Relaxed crystal structures

Si3As4 (I-42m), relaxed in r2SCAN+rVV10:
{"group": "I-42m", "cell": {"a": 5.325, "c": 10.638}, "sites": [["Si", "2a", 0, 0, 0], ["Si", "4d", 0, 0.5, 0.25], ["As", "8i", 0.2725, 0.2725, 0.1126]]}

Al3AsSe3 (R3m), relaxed in r2SCAN+rVV10:
{"group": "R3m", "cell": {"a": 7.759, "c": 9.5}, "sites": [["Al", "9b", 0.1593, 0.8407, 0.3333], ["As", "3a", 0, 0, 0.221], ["Se", "9b", 0.8403, 0.1597, 0.9232]]}

Ga3AsSe3 (R3m), relaxed in r2SCAN+rVV10:
{"group": "R3m", "cell": {"a": 7.779, "c": 9.478}, "sites": [["Ga", "9b", 0.1583, 0.8417, 0.3333], ["As", "3a", 0, 0, 0.2158], ["Se", "9b", 0.8422, 0.1578, 0.9249]]}

Ga3AsS3 (R3m), relaxed in r2SCAN+rVV10:
{"group": "R3m", "cell": {"a": 7.558, "c": 9.041}, "sites": [["Ga", "9b", 0.1604, 0.8396, 0.3333], ["As", "3a", 0, 0, 0.2064], ["S", "9b", 0.8358, 0.1642, 0.9245]]}

Ga3AsS3 (R3m), relaxed in r2SCANh:
{"group": "R3m", "cell": {"a": 7.584, "c": 9.058}, "sites": [["Ga", "9b", 0.1605, 0.8395, 0.3333], ["As", "3a", 0, 0, 0.2081], ["S", "9b", 0.8345, 0.1655, 0.9241]]}

Al2SiAs2Se2 (P-42m), relaxed in r2SCAN+rVV10:
{"group": "P-42m", "cell": {"a": 5.398, "c": 10.999}, "sites": [["Si", "2e", 0.5, 0, 0], ["Al", "2f", 0.5, 0, 0.5], ["Al", "2h", 0.5, 0.5, 0.2307], ["As", "4n", 0.2188, 0.2188, 0.131], ["Se", "4n", 0.2375, 0.2375, 0.6326]]}

ZnSi2As2Se2 (P-42m), relaxed in r2SCAN+rVV10:
{"group": "P-42m", "cell": {"a": 5.414, "c": 10.573}, "sites": [["Si", "2e", 0.5, 0, 0], ["Zn", "2f", 0.5, 0, 0.5], ["Si", "2h", 0.5, 0.5, 0.2424], ["As", "4n", 0.2242, 0.2242, 0.1373], ["Se", "4n", 0.2436, 0.2436, 0.6419]]}

Zn2SiSe4 (P-42m), relaxed in r2SCAN+rVV10:
{"group": "P-42m", "cell": {"a": 5.623, "c": 5.102}, "sites": [["Si", "1d", 0.5, 0.5, 0], ["Zn", "2f", 0.5, 0, 0.5], ["Se", "4n", 0.2479, 0.2479, 0.2188]]}

Ga3AsS3 (P63mc), relaxed in r2SCAN+rVV10:
{"group": "P6_3mc", "cell": {"a": 7.577, "c": 6.124}, "sites": [["Ga", "6c", 0.831, 0.169, 0], ["As", "2b", "1/3", "2/3", 0.3271], ["S", "6c", 0.8334, 0.1666, 0.3804]]}

Ga3AsS3 (Cm), relaxed in r2SCAN+rVV10:
{"group": "Cm", "cell": {"a": 7.453, "b": 7.571, "c": 6.424, "beta": 124.05}, "sites": [["Ga", "2a", 0, 0, 0], ["Ga", "4b", 0.4818, 0.2408, 0.4857], ["As", "2a", 0.3828, 0, 0.2002], ["S", "2a", 0.8633, 0, 0.2478], ["S", "4b", 0.861, 0.2528, 0.7507]]}

Ga3AsS3 (Pmn21), relaxed in r2SCAN+rVV10:
{"group": "Pmn2_1", "cell": {"a": 3.772, "b": 15.051, "c": 5.446}, "sites": [["Ga", "2a", 0, 0.0643, 0], ["Ga", "2a", 0, 0.2985, 0.0044], ["Ga", "2a", 0, 0.5684, 0.9782], ["As", "2a", 0, 0.4309, 0.7468], ["S", "2a", 0, 0.1818, 0.7587], ["S", "2a", 0, 0.6993, 0.7612], ["S", "2a", 0, 0.9381, 0.7566]]}

Al3AsS3 (Cm), relaxed in r2SCAN+rVV10:
{"group": "Cm", "cell": {"a": 12.679, "b": 3.759, "c": 6.593, "beta": 99.74}, "sites": [["Al", "2a", 0, 0, 0], ["Al", "2a", 0.2214, 0, 0.7617], ["Al", "2a", 0.4902, 0, 0.4915], ["As", "2a", 0.4161, 0, 0.8053], ["S", "2a", 0.175, 0, 0.0655], ["S", "2a", 0.6718, 0, 0.5558], ["S", "2a", 0.931, 0, 0.3049]]}

Al3AsS3 (Cm), relaxed in r2SCAN:
{"group": "Cm", "cell": {"a": 12.754, "b": 3.772, "c": 6.628, "beta": 99.43}, "sites": [["Al", "2a", 0, 0, 0], ["Al", "2a", 0.2224, 0, 0.762], ["Al", "2a", 0.4921, 0, 0.4945], ["As", "2a", 0.4166, 0, 0.8068], ["S", "2a", 0.1739, 0, 0.0624], ["S", "2a", 0.6727, 0, 0.5588], ["S", "2a", 0.9346, 0, 0.3084]]}

Al3AsSe2S (Cm), relaxed in r2SCAN+rVV10:
{"group": "Cm", "cell": {"a": 12.832, "b": 3.864, "c": 6.756, "beta": 98.82}, "sites": [["Al", "2a", 0, 0, 0], ["Al", "2a", 0.2255, 0, 0.7738], ["Al", "2a", 0.4888, 0, 0.5035], ["As", "2a", 0.419, 0, 0.8171], ["S", "2a", 0.1727, 0, 0.066], ["Se", "2a", 0.6781, 0, 0.5517], ["Se", "2a", 0.9203, 0, 0.3082]]}
